Crystal record: Ta3Nb3W (Cm)

This crystal was modelled from Ta6W (C2/m; itself a constructed crystal) by replacing 50% of the Ta by Nb in an ordered pattern.

r2SCAN: meta-GGA DFT (VASP), gave the structure
PBEsol: plane-wave DFT (GPAW), relaxed for itself
PET-OMAD-S: machine-learned potential, relaxed for itself

Computing times, on virtual CPUs of a shared Intel Xeon server
Method | k-points | One run
r2SCAN (VASP) | 13×13×6 | not given
r2SCAN (GPAW) | 13×13×6 | 15 min on 8 CPUs
PBEsol (GPAW) | 13×13×6 | 5.2 min on 8 CPUs
PET-OMAD-S | n/a | under 1 s on 1 CPU
One run is the wall time to compute the 7-atom cell from scratch, at fixed geometry with those k-points, plus any analysis of its bands, orbitals and charges, which differs between methods.

The density of states is a broadened average over interpolated bands, and can be 20% or more from the value at the Fermi level itself.

The crystal is monoclinic (Cm). Its primitive cell in extended XYZ format, in Å:
7
Lattice="-0.7462 5.1326 -1.6365 -0.7462 5.1326 1.6365 7.3765 -0.0149 0" pbc="T T T"
Ta 2.977 1.443 0
Ta 2.913 8.805 0
Ta 5.904 2.979 0
Nb -0.01 7.279 0
Nb 1.411 4.376 0
Nb 4.462 5.855 0
W 7.372 -0.002 0

Method | Formation energy (eV/atom) | Volume per atom (Å³) | Bulk modulus (GPa) | Density of states within 0.4 eV of E_F (states/eV per atom)
r2SCAN | −0.015 | 17.70 | n/a | 1.16
PBEsol | −0.018 | 17.26 | n/a | 1.18
PET-OMAD-S | −0.009 | 17.31 | 174 | n/a

It has no band gap in r2SCAN, and the states at the Fermi level are mainly Ta d and Nb d.

At 0 K, PET-OMAD-S finds no imaginary vibration in a supercell of 56 atoms. Its r2SCAN energy of mixing from Ta6W and Nb6W in the C2/m structure is +6 meV/atom.